Relaxed structures from a DFT study of an adlayer of EtCp on Co/Si-terminated CoSi(100)

They can include metastable forms and reference structures, such as a clean host or a free molecule. Learned potentials proposed many of the starting structures, and made any amorphous part.

A slab (C35Co64H45Si64), relaxed in rev-vdW-DF2 with the first 64 atoms held:
208
Lattice="12.4992 0 0 0 12.4992 0 0 0 27.5" pbc="T T F"
Co 0 2.219 6
Co 6.25 2.219 6
Co 3.125 5.344 6
Co 9.374 5.344 6
Co 0 8.469 6
Co 6.25 8.469 6
Co 3.125 11.594 6
Co 9.374 11.594 6
Si 0.983 0 6.055
Si 7.232 0 6.055
Si 4.107 3.125 6.055
Si 10.357 3.125 6.055
Si 0.983 6.25 6.055
Si 7.232 6.25 6.055
Si 4.107 9.374 6.055
Si 10.357 9.374 6.055
Si 4.687 0.58 6.874
Si 10.937 0.58 6.874
Co 2.468 1.562 6.929
Co 8.718 1.562 6.929
Si 1.562 3.704 6.874
Si 7.812 3.704 6.874
Co 5.593 4.687 6.929
Co 11.842 4.687 6.929
Si 4.687 6.829 6.874
Si 10.937 6.829 6.874
Co 2.468 7.812 6.929
Co 8.718 7.812 6.929
Si 1.562 9.954 6.874
Si 7.812 9.954 6.874
Co 5.593 10.937 6.929
Co 11.842 10.937 6.929
Co 4.687 2.468 8.21
Co 10.937 2.468 8.21
Co 1.562 5.593 8.21
Co 7.812 5.593 8.21
Co 4.687 8.718 8.21
Co 10.937 8.718 8.21
Co 1.562 11.842 8.21
Co 7.812 11.842 8.21
Si 0.58 1.562 8.264
Si 6.829 1.562 8.264
Si 3.704 4.687 8.264
Si 9.954 4.687 8.264
Si 0.58 7.812 8.264
Si 6.829 7.812 8.264
Si 3.704 10.937 8.264
Si 9.954 10.937 8.264
Co 5.344 0 9.138
Co 11.594 0 9.138
Si 3.125 0.983 9.084
Si 9.374 0.983 9.084
Co 2.219 3.125 9.138
Co 8.469 3.125 9.138
Si 0 4.107 9.084
Si 6.25 4.107 9.084
Co 5.344 6.25 9.138
Co 11.594 6.25 9.138
Si 3.125 7.232 9.084
Si 9.374 7.232 9.084
Co 2.219 9.374 9.138
Co 8.469 9.374 9.138
Si 0 10.357 9.084
Si 6.25 10.357 9.084
Co 0.022 2.223 10.421
Co 6.258 2.229 10.425
Co 3.14 5.334 10.417
Co 9.393 5.338 10.416
Co 0.024 8.474 10.423
Co 6.269 8.47 10.42
Co 3.141 11.608 10.416
Co 9.393 11.609 10.421
Si 0.983 0.003 10.498
Si 7.235 0.012 10.489
Si 4.099 3.11 10.512
Si 10.361 3.127 10.486
Si 0.986 6.229 10.494
Si 7.233 6.242 10.47
Si 4.113 9.369 10.472
Si 10.368 9.385 10.478
Si 4.704 0.55 11.343
Si 10.952 0.564 11.325
Co 8.713 1.57 11.333
Si 1.583 3.666 11.348
Si 7.835 3.686 11.319
Co 5.581 4.678 11.328
Co 11.843 4.662 11.332
Si 4.702 6.797 11.331
Si 10.944 6.821 11.293
Co 2.493 7.765 11.315
Co 8.729 7.784 11.283
Si 1.577 9.928 11.299
Si 7.839 9.943 11.285
Co 5.611 10.92 11.311
Co 2.477 1.533 11.375
Co 11.85 10.924 11.357
Co 4.71 2.419 12.628
Co 10.972 2.478 12.582
Co 1.594 5.566 12.592
Co 7.844 5.595 12.563
Co 4.732 8.721 12.566
Co 10.973 8.744 12.565
Co 1.575 11.812 12.584
Co 7.872 11.85 12.597
Si 0.575 1.524 12.825
Si 0.615 7.804 12.82
Si 6.841 7.759 12.793
Si 3.707 10.941 12.765
Si 9.981 10.913 12.828
Si 6.853 1.506 12.871
Si 3.722 4.626 12.896
Si 9.962 4.654 12.878
Si 6.313 4.026 13.404
Co 11.567 6.248 13.385
Si 9.454 7.187 13.424
Co 2.281 9.292 13.391
Co 8.457 9.298 13.398
Si 6.363 10.255 13.416
Si 9.446 0.964 13.467
Co 2.244 2.986 13.535
Si 3.236 7.158 13.478
Co 5.386 12.335 13.542
Co 8.475 3.038 13.59
Si 0.017 4.069 13.556
Co 5.378 6.128 13.587
Si 0.113 10.232 13.58
Co 11.547 12.437 13.562
Si 3.187 0.847 13.689
H 12.239 6.774 15.216
H 6.981 6.132 15.286
C 1.25 2.824 15.408
C 4.867 0.287 15.495
C 0.104 3.785 15.512
C 12.248 10.281 15.521
C 5.274 11.406 15.521
C 12.234 11.779 15.477
C 3.359 0.303 15.632
H 1.103 1.767 15.615
H 5.392 2.353 15.62
C 5.952 6.386 15.575
H 0.628 12.383 15.605
H 7.31 3.42 15.695
C 8.412 3.404 15.651
C 2.439 3.555 15.662
H 6.736 1.242 15.841
H 6.27 8.616 15.801
C 4.091 10.598 15.822
C 10.928 12.216 15.767
H 3.413 3.125 15.887
H 11.635 3.448 15.904
H 8.68 5.648 15.941
C 10.889 9.921 15.933
H 6.259 11.118 15.89
C 3.005 11.413 15.933
H 8.134 11.8 15.915
C 2.068 4.903 16.033
C 0.702 5.032 16.007
H 10.536 8.896 16.048
H 4.104 9.517 15.958
H 0.575 9.769 16.025
H 10.683 0.736 16.06
C 5.679 1.398 16.096
C 10.113 11.039 16.074
C 12.415 6.275 16.222
C 5.853 7.7 16.22
H 2.009 11.073 16.193
H 2.936 1.074 16.287
C 8.921 4.642 16.279
H 2.788 5.68 16.284
H 8.231 10.079 16.32
H 8.682 1.286 16.42
H 5.317 4.378 16.431
C 8.924 2.338 16.538
C 8.689 11.064 16.524
C 5.366 5.459 16.552
H 11.411 6.018 16.579
H 1.519 7.685 16.67
C 0.605 7.282 17.136
C 9.586 4.342 17.439
H 9.798 7.175 17.425
H 12.441 8.121 17.386
C 5.263 7.572 17.456
C 5.52 1.505 17.619
C 9.627 2.892 17.569
C 4.941 6.166 17.645
H 4.489 1.767 17.902
H 6.193 2.28 18.015
C 8.543 11.39 18.018
H 5.771 0.552 18.109
H 0.905 6.795 18.076
H 2.955 9.09 18.106
H 5.43 9.603 18.097
H 7.484 11.399 18.317
H 8.972 12.373 18.262
H 10.1 2.356 18.395
H 8.381 6.699 18.373
C 9.482 6.707 18.371
C 10.036 5.289 18.515
H 4.462 5.747 18.532
C 5.059 8.641 18.488
H 11.141 5.31 18.577
H 9.062 10.632 18.623
C 3.603 8.798 18.945
H 9.829 7.353 19.191
H 3.212 7.855 19.356
H 5.682 8.409 19.372
H 9.71 4.873 19.486
H 3.514 9.569 19.725

A slab (C35Co64H45Si64), relaxed in rev-vdW-DF2 with the first 64 atoms held:
208
Lattice="12.4992 0 0 0 12.4992 0 0 0 27.5" pbc="T T F"
Co 0 2.219 6
Co 6.25 2.219 6
Co 3.125 5.344 6
Co 9.374 5.344 6
Co 0 8.469 6
Co 6.25 8.469 6
Co 3.125 11.594 6
Co 9.374 11.594 6
Si 0.983 0 6.055
Si 7.232 0 6.055
Si 4.107 3.125 6.055
Si 10.357 3.125 6.055
Si 0.983 6.25 6.055
Si 7.232 6.25 6.055
Si 4.107 9.374 6.055
Si 10.357 9.374 6.055
Si 4.687 0.58 6.874
Si 10.937 0.58 6.874
Co 2.468 1.562 6.929
Co 8.718 1.562 6.929
Si 1.562 3.704 6.874
Si 7.812 3.704 6.874
Co 5.593 4.687 6.929
Co 11.842 4.687 6.929
Si 4.687 6.829 6.874
Si 10.937 6.829 6.874
Co 2.468 7.812 6.929
Co 8.718 7.812 6.929
Si 1.562 9.954 6.874
Si 7.812 9.954 6.874
Co 5.593 10.937 6.929
Co 11.842 10.937 6.929
Co 4.687 2.468 8.21
Co 10.937 2.468 8.21
Co 1.562 5.593 8.21
Co 7.812 5.593 8.21
Co 4.687 8.718 8.21
Co 10.937 8.718 8.21
Co 1.562 11.842 8.21
Co 7.812 11.842 8.21
Si 0.58 1.562 8.264
Si 6.829 1.562 8.264
Si 3.704 4.687 8.264
Si 9.954 4.687 8.264
Si 0.58 7.812 8.264
Si 6.829 7.812 8.264
Si 3.704 10.937 8.264
Si 9.954 10.937 8.264
Co 5.344 0 9.138
Co 11.594 0 9.138
Si 3.125 0.983 9.084
Si 9.374 0.983 9.084
Co 2.219 3.125 9.138
Co 8.469 3.125 9.138
Si 0 4.107 9.084
Si 6.25 4.107 9.084
Co 5.344 6.25 9.138
Co 11.594 6.25 9.138
Si 3.125 7.232 9.084
Si 9.374 7.232 9.084
Co 2.219 9.374 9.138
Co 8.469 9.374 9.138
Si 0 10.357 9.084
Si 6.25 10.357 9.084
Co 0.022 2.223 10.421
Co 6.258 2.229 10.425
Co 3.14 5.335 10.417
Co 9.393 5.338 10.416
Co 0.024 8.474 10.423
Co 6.269 8.47 10.42
Co 3.141 11.608 10.417
Co 9.393 11.609 10.421
Si 0.983 0.004 10.498
Si 7.235 0.012 10.49
Si 4.099 3.111 10.512
Si 10.362 3.127 10.486
Si 0.986 6.229 10.494
Si 7.233 6.242 10.47
Si 4.113 9.369 10.473
Si 10.368 9.386 10.478
Si 4.704 0.55 11.343
Si 10.952 0.565 11.325
Co 8.713 1.57 11.333
Si 1.583 3.666 11.348
Si 7.835 3.686 11.319
Co 5.581 4.679 11.329
Co 11.843 4.663 11.332
Si 4.702 6.797 11.331
Si 10.944 6.822 11.293
Co 2.493 7.765 11.315
Co 8.729 7.784 11.283
Si 1.577 9.929 11.299
Si 7.839 9.943 11.286
Co 5.612 10.921 11.312
Co 2.478 1.533 11.375
Co 11.85 10.925 11.358
Co 4.71 2.42 12.628
Co 10.973 2.479 12.583
Co 1.594 5.567 12.592
Co 7.844 5.595 12.562
Co 4.732 8.722 12.566
Co 10.974 8.744 12.565
Co 1.576 11.813 12.584
Co 7.873 11.851 12.597
Si 0.576 1.525 12.825
Si 0.616 7.805 12.821
Si 6.842 7.759 12.793
Si 3.708 10.941 12.766
Si 9.982 10.913 12.829
Si 6.854 1.506 12.872
Si 3.723 4.627 12.896
Si 9.963 4.655 12.878
Si 6.313 4.026 13.404
Co 11.567 6.249 13.385
Si 9.454 7.187 13.424
Co 2.281 9.293 13.391
Co 8.458 9.299 13.398
Si 6.364 10.255 13.416
Si 9.447 0.964 13.468
Co 2.245 2.987 13.535
Si 3.236 7.158 13.478
Co 5.388 12.336 13.543
Co 8.476 3.039 13.59
Si 0.018 4.07 13.557
Co 5.378 6.129 13.588
Si 0.113 10.233 13.58
Co 11.548 12.439 13.562
Si 3.189 0.847 13.689
H 12.241 6.777 15.222
H 6.979 6.134 15.283
C 1.253 2.827 15.408
C 4.871 0.29 15.496
C 0.108 3.79 15.514
C 12.249 10.286 15.521
C 5.277 11.409 15.523
C 12.237 11.784 15.476
C 3.363 0.306 15.633
H 1.105 1.77 15.616
H 5.397 2.356 15.619
C 5.95 6.388 15.576
H 0.632 12.387 15.603
H 7.315 3.422 15.693
C 8.418 3.409 15.65
C 2.443 3.557 15.661
H 6.741 1.244 15.841
H 6.269 8.618 15.8
C 4.094 10.602 15.826
C 10.932 12.223 15.766
H 3.416 3.125 15.885
H 11.639 3.453 15.908
H 8.679 5.655 15.929
C 10.891 9.928 15.935
H 6.263 11.121 15.891
C 3.008 11.416 15.936
H 8.137 11.811 15.92
C 2.073 4.905 16.033
C 0.708 5.036 16.008
H 4.107 9.521 15.963
H 0.576 9.774 16.026
H 10.688 0.744 16.06
C 5.684 1.401 16.096
H 10.537 8.903 16.051
C 10.116 11.047 16.076
C 12.422 6.278 16.227
C 5.855 7.702 16.222
H 2.012 11.077 16.196
H 2.939 1.078 16.287
C 8.921 4.652 16.274
H 2.794 5.681 16.285
H 8.233 10.09 16.325
H 8.69 1.296 16.432
H 5.321 4.38 16.435
C 8.929 2.349 16.545
C 8.693 11.075 16.529
C 5.371 5.461 16.557
H 11.419 6.021 16.589
H 1.528 7.689 16.669
C 0.615 7.286 17.138
C 9.58 4.36 17.44
H 9.796 7.191 17.404
H 12.452 8.125 17.39
C 5.274 7.573 17.462
C 5.523 1.51 17.618
C 9.623 2.911 17.578
C 4.953 6.167 17.653
H 4.493 1.774 17.9
H 6.197 2.285 18.014
C 8.551 11.401 18.023
H 5.772 0.557 18.11
H 0.919 6.8 18.078
H 2.971 9.092 18.127
H 5.447 9.604 18.103
H 8.368 6.726 18.342
H 7.492 11.413 18.324
H 8.982 12.383 18.266
H 10.092 2.381 18.41
C 9.469 6.733 18.352
C 10.018 5.314 18.514
H 4.482 5.748 18.544
C 5.077 8.642 18.496
H 11.123 5.335 18.588
H 9.07 10.643 18.627
C 3.624 8.799 18.962
H 9.809 7.385 19.169
H 3.236 7.856 19.375
H 5.706 8.409 19.375
H 9.681 4.907 19.484
H 3.54 9.57 19.742

A slab (C42Co64H54Si64), relaxed in rev-vdW-DF2 with the first 64 atoms held:
224
Lattice="12.4992 0 0 0 12.4992 0 0 0 27.5" pbc="T T F"
Co 0 2.219 6
Co 6.25 2.219 6
Co 3.125 5.344 6
Co 9.374 5.344 6
Co 0 8.469 6
Co 6.25 8.469 6
Co 3.125 11.594 6
Co 9.374 11.594 6
Si 0.983 0 6.055
Si 7.232 0 6.055
Si 4.107 3.125 6.055
Si 10.357 3.125 6.055
Si 0.983 6.25 6.055
Si 7.232 6.25 6.055
Si 4.107 9.374 6.055
Si 10.357 9.374 6.055
Si 4.687 0.58 6.874
Si 10.937 0.58 6.874
Co 2.468 1.562 6.929
Co 8.718 1.562 6.929
Si 1.562 3.704 6.874
Si 7.812 3.704 6.874
Co 5.593 4.687 6.929
Co 11.842 4.687 6.929
Si 4.687 6.829 6.874
Si 10.937 6.829 6.874
Co 2.468 7.812 6.929
Co 8.718 7.812 6.929
Si 1.562 9.954 6.874
Si 7.812 9.954 6.874
Co 5.593 10.937 6.929
Co 11.842 10.937 6.929
Co 4.687 2.468 8.21
Co 10.937 2.468 8.21
Co 1.562 5.593 8.21
Co 7.812 5.593 8.21
Co 4.687 8.718 8.21
Co 10.937 8.718 8.21
Co 1.562 11.842 8.21
Co 7.812 11.842 8.21
Si 0.58 1.562 8.264
Si 6.829 1.562 8.264
Si 3.704 4.687 8.264
Si 9.954 4.687 8.264
Si 0.58 7.812 8.264
Si 6.829 7.812 8.264
Si 3.704 10.937 8.264
Si 9.954 10.937 8.264
Co 5.344 0 9.138
Co 11.594 0 9.138
Si 3.125 0.983 9.084
Si 9.374 0.983 9.084
Co 2.219 3.125 9.138
Co 8.469 3.125 9.138
Si 0 4.107 9.084
Si 6.25 4.107 9.084
Co 5.344 6.25 9.138
Co 11.594 6.25 9.138
Si 3.125 7.232 9.084
Si 9.374 7.232 9.084
Co 2.219 9.374 9.138
Co 8.469 9.374 9.138
Si 0 10.357 9.084
Si 6.25 10.357 9.084
Co 0.023 2.226 10.412
Co 6.272 2.224 10.415
Co 3.145 5.364 10.417
Co 9.396 5.357 10.42
Co 0.012 8.466 10.424
Co 6.264 8.47 10.42
Co 3.136 11.586 10.414
Co 9.388 11.595 10.421
Si 4.117 3.13 10.47
Si 10.368 3.121 10.479
Si 0.989 6.26 10.489
Si 7.24 6.264 10.484
Si 4.105 9.353 10.505
Si 10.347 9.357 10.507
Si 0.981 12.489 10.475
Si 7.239 12.486 10.486
Si 4.696 0.569 11.272
Si 10.946 0.562 11.291
Co 8.745 1.538 11.341
Co 2.481 1.554 11.287
Si 1.597 3.685 11.311
Si 7.848 3.694 11.305
Co 5.602 4.688 11.308
Co 11.863 4.676 11.321
Si 1.57 9.928 11.319
Si 7.822 9.925 11.345
Co 5.588 10.89 11.325
Co 11.836 10.887 11.327
Si 4.699 6.8 11.359
Si 10.949 6.795 11.359
Co 2.475 7.789 11.369
Co 8.717 7.796 11.362
Co 4.736 2.506 12.58
Co 11.006 2.494 12.584
Co 1.624 5.588 12.581
Co 7.874 5.622 12.583
Co 4.721 8.682 12.615
Co 10.954 8.675 12.605
Co 1.583 11.848 12.564
Co 7.823 11.834 12.574
Si 0.619 1.531 12.808
Si 6.85 1.53 12.761
Si 3.709 4.651 12.789
Si 9.972 4.656 12.79
Si 0.58 7.765 12.845
Si 3.719 10.889 12.85
Si 6.836 7.773 12.854
Si 9.943 10.937 12.875
Si 3.227 0.882 13.386
Si 0.153 4.008 13.426
Si 6.369 4.034 13.383
Co 5.32 12.481 13.351
Co 11.602 12.457 13.361
Co 8.445 3.044 13.474
Co 2.213 9.304 13.466
Co 8.491 9.286 13.524
Si 0.059 10.325 13.516
Si 9.531 0.96 13.555
Co 2.234 2.957 13.563
Co 5.392 6.074 13.587
Co 11.659 6.068 13.572
Si 6.285 10.342 13.565
Si 3.216 7.186 13.663
Si 9.457 7.165 13.677
H 10.452 4.402 15.242
H 2.01 8.794 15.239
H 4.114 4.507 15.305
C 10.632 5.482 15.257
C 4.342 5.575 15.348
C 7.493 8.994 15.315
H 8.351 0.437 15.436
H 1.646 1.237 15.42
C 8.867 1.412 15.44
H 6.851 2.427 15.488
H 7.351 7.921 15.451
H 11.865 9.069 15.505
C 1.5 9.753 15.516
C 0.038 9.936 15.501
C 6.331 9.934 15.513
C 1.938 2.289 15.561
C 7.927 2.556 15.618
C 9.478 6.39 15.603
C 3.23 6.551 15.607
H 8.489 5.934 15.722
C 8.661 9.723 15.684
H 2.223 6.148 15.781
H 9.65 9.297 15.823
H 5.354 9.52 15.79
C 11.787 6.049 15.865
H 12.349 3.051 15.989
H 0.242 5.535 15.954
C 5.496 6.083 15.994
H 5.298 12.476 16.021
H 4.116 2.046 16.133
H 6.419 5.516 16.115
C 0.913 3.101 16.232
C 3.16 2.531 16.331
C 2.044 10.761 16.304
C 8.242 10.944 16.326
C 6.875 11.07 16.268
C 9.933 1.639 16.4
H 3.109 10.944 16.449
C 12.285 11.068 16.367
H 10.842 1.043 16.471
C 8.454 3.353 16.644
C 3.783 7.47 16.599
H 11.291 11.428 16.635
C 9.999 7.223 16.683
C 11.365 7.068 16.801
C 5.115 7.201 16.832
H 8.92 11.644 16.814
C 6.019 12.166 16.811
C 0.991 11.552 16.863
H 6.628 0.554 17.048
C 9.691 2.818 17.099
H 7.947 4.205 17.098
H 3.215 8.256 17.099
C 2.894 3.432 17.346
C 1.496 3.786 17.271
H 9.384 7.863 17.312
H 5.705 3.344 17.448
H 0.553 8.269 17.37
H 6.683 8.543 17.494
H 2.049 0.719 17.706
H 10.958 4.372 17.844
C 12.263 7.662 17.847
C 1.162 0.102 17.919
H 0.299 0.787 17.909
C 5.953 7.831 17.911
H 4.697 10.794 17.897
H 1 4.476 17.956
C 5.244 11.733 18.067
C 10.532 3.413 18.19
H 3.987 5.056 18.191
H 7.439 6.243 18.169
H 0.304 6.832 18.341
H 4.516 0.002 18.366
H 11.389 2.751 18.393
C 5.191 3.272 18.417
C 3.838 3.975 18.375
H 11.03 9.362 18.443
H 5.286 8.429 18.553
H 5.076 2.203 18.652
C 6.714 6.814 18.77
C 11.536 8.497 18.899
H 5.938 11.565 18.905
H 5.852 3.713 19.177
H 6.031 6.097 19.247
H 8.921 4.371 19.322
C 1.304 11.979 19.317
H 3.352 3.914 19.366
H 10.777 7.899 19.427
H 2.164 11.293 19.357
C 9.745 3.66 19.483
H 7.28 7.327 19.562
H 12.244 8.882 19.646
H 0.405 11.405 19.588
H 9.309 2.724 19.864
H 1.455 0.262 20.077
H 10.398 4.078 20.263

A slab (C42Co64H54Si64), relaxed in rev-vdW-DF2 with the first 64 atoms held:
224
Lattice="12.4992 0 0 0 12.4992 0 0 0 27.5" pbc="T T F"
Co 0 2.219 6
Co 6.25 2.219 6
Co 3.125 5.344 6
Co 9.374 5.344 6
Co 0 8.469 6
Co 6.25 8.469 6
Co 3.125 11.594 6
Co 9.374 11.594 6
Si 0.983 0 6.055
Si 7.232 0 6.055
Si 4.107 3.125 6.055
Si 10.357 3.125 6.055
Si 0.983 6.25 6.055
Si 7.232 6.25 6.055
Si 4.107 9.374 6.055
Si 10.357 9.374 6.055
Si 4.687 0.58 6.874
Si 10.937 0.58 6.874
Co 2.468 1.562 6.929
Co 8.718 1.562 6.929
Si 1.562 3.704 6.874
Si 7.812 3.704 6.874
Co 5.593 4.687 6.929
Co 11.842 4.687 6.929
Si 4.687 6.829 6.874
Si 10.937 6.829 6.874
Co 2.468 7.812 6.929
Co 8.718 7.812 6.929
Si 1.562 9.954 6.874
Si 7.812 9.954 6.874
Co 5.593 10.937 6.929
Co 11.842 10.937 6.929
Co 4.687 2.468 8.21
Co 10.937 2.468 8.21
Co 1.562 5.593 8.21
Co 7.812 5.593 8.21
Co 4.687 8.718 8.21
Co 10.937 8.718 8.21
Co 1.562 11.842 8.21
Co 7.812 11.842 8.21
Si 0.58 1.562 8.264
Si 6.829 1.562 8.264
Si 3.704 4.687 8.264
Si 9.954 4.687 8.264
Si 0.58 7.812 8.264
Si 6.829 7.812 8.264
Si 3.704 10.937 8.264
Si 9.954 10.937 8.264
Co 5.344 0 9.138
Co 11.594 0 9.138
Si 3.125 0.983 9.084
Si 9.374 0.983 9.084
Co 2.219 3.125 9.138
Co 8.469 3.125 9.138
Si 0 4.107 9.084
Si 6.25 4.107 9.084
Co 5.344 6.25 9.138
Co 11.594 6.25 9.138
Si 3.125 7.232 9.084
Si 9.374 7.232 9.084
Co 2.219 9.374 9.138
Co 8.469 9.374 9.138
Si 0 10.357 9.084
Si 6.25 10.357 9.084
Co 0.025 2.224 10.407
Co 6.262 2.221 10.421
Co 9.391 5.35 10.418
Co 3.145 5.354 10.416
Co 0.026 8.473 10.418
Co 6.262 8.471 10.417
Co 3.142 11.601 10.423
Co 9.39 11.598 10.418
Si 4.106 3.114 10.493
Si 10.364 3.119 10.476
Si 0.997 6.26 10.481
Si 7.235 6.254 10.476
Si 4.104 9.36 10.506
Si 10.357 9.377 10.478
Si 0.99 12.492 10.489
Si 7.233 12.483 10.495
Si 4.69 0.559 11.3
Si 10.947 0.559 11.283
Co 8.737 1.53 11.349
Si 1.588 3.694 11.32
Si 7.844 3.686 11.31
Co 5.601 4.673 11.313
Co 11.85 4.694 11.288
Si 10.953 6.812 11.312
Co 8.72 7.799 11.322
Si 1.578 9.931 11.338
Si 7.827 9.917 11.345
Co 5.594 10.882 11.335
Co 11.846 10.892 11.321
Co 2.484 1.546 11.372
Si 4.702 6.799 11.353
Co 2.485 7.794 11.363
Co 4.711 2.478 12.613
Co 10.984 2.485 12.575
Co 1.611 5.621 12.584
Co 7.873 5.624 12.579
Co 4.732 8.691 12.612
Co 10.979 8.709 12.556
Co 1.595 11.84 12.573
Co 7.84 11.803 12.576
Si 0.612 1.544 12.776
Si 6.853 1.53 12.774
Si 9.968 4.633 12.796
Si 3.704 4.657 12.791
Si 0.579 7.766 12.805
Si 6.842 7.782 12.83
Si 3.709 10.922 12.884
Si 9.961 10.926 12.884
Co 5.381 12.453 13.35
Co 11.617 12.454 13.347
Si 6.365 4.013 13.388
Si 0.065 4.063 13.381
Si 9.533 0.929 13.547
Co 8.451 3.047 13.484
Co 5.416 6.076 13.55
Si 9.493 7.155 13.465
Co 8.541 9.224 13.538
Co 2.217 9.29 13.495
Si 3.286 0.908 13.624
Co 2.131 3.091 13.564
Co 11.572 6.118 13.562
Si 3.244 7.184 13.646
Si 0.073 10.341 13.556
Si 6.306 10.32 13.591
H 0.569 1.576 15.196
H 4.207 4.459 15.232
C 1.593 1.95 15.293
C 4.416 5.53 15.283
H 1.923 8.599 15.289
C 7.532 8.861 15.293
H 7.358 7.788 15.381
H 11.795 8.895 15.409
H 8.409 0.269 15.483
C 2.731 1.003 15.532
C 8.955 1.225 15.456
H 11.047 4.533 15.48
C 11.019 5.63 15.534
C 6.399 9.831 15.523
C 12.466 9.756 15.508
H 7.025 2.409 15.591
H 8.756 5.795 15.635
C 3.293 6.489 15.564
C 1.413 9.524 15.633
C 8.112 2.433 15.677
H 2.293 6.067 15.716
C 8.723 9.521 15.711
H 5.417 9.437 15.812
H 2.479 12.462 15.769
C 1.908 3.171 15.935
C 5.566 6.042 15.938
H 9.675 9.024 15.873
H 6.019 0.257 16.014
C 9.718 6.169 15.987
H 1.193 3.978 16.098
H 6.495 5.483 16.058
H 10.984 0.749 16.326
C 10.114 1.407 16.313
C 6.984 10.905 16.333
H 0.568 6.087 16.375
C 11.995 6.271 16.395
C 8.344 10.731 16.397
C 12.169 10.815 16.449
C 3.591 1.72 16.479
C 8.779 3.221 16.619
C 3.831 7.387 16.584
C 1.913 10.431 16.559
C 3.102 2.975 16.738
H 11.167 11.184 16.66
C 5.166 7.132 16.803
H 2.962 10.521 16.845
H 4.496 1.318 16.921
H 9.04 11.389 16.915
C 6.175 12.04 16.855
C 10.023 2.619 16.979
H 8.385 4.131 17.073
C 9.941 7.014 17.056
H 3.254 8.154 17.101
C 0.835 11.227 17.078
H 5.162 11.669 17.101
C 11.357 7.102 17.302
H 3.651 4.926 17.493
H 6.91 8.197 17.507
H 9.182 7.553 17.624
H 1.161 0.769 17.655
H 7.765 0.691 17.827
H 12.005 2.756 17.766
C 3.562 3.886 17.837
H 11.073 4.256 17.881
C 5.998 7.724 17.903
C 11.002 3.161 17.98
C 6.78 0.261 18.059
C 0.939 12.294 18.13
H 4.567 3.577 18.172
H 0.558 8.063 18.168
H 6.134 1.084 18.399
C 11.997 7.88 18.41
H 5.421 8.527 18.392
H 7.014 5.875 18.492
H 11.522 8.873 18.495
H 12.452 12.41 18.61
H 1.58 4.191 18.714
H 3.015 12.008 18.75
C 6.402 6.669 18.946
H 6.904 12.06 18.9
C 2.584 3.858 19.024
C 2.006 12.015 19.191
H 2.487 2.841 19.436
C 10.606 2.811 19.422
H 5.515 6.196 19.393
H 10.56 1.721 19.564
H 9.614 3.222 19.667
H 12.404 6.18 19.718
H 1.841 11.04 19.675
H 2.926 4.526 19.829
H 6.994 7.126 19.753
C 11.891 7.153 19.76
H 1.995 0.292 19.97
H 10.839 6.963 20.024
H 11.331 3.223 20.14
H 12.344 7.747 20.568
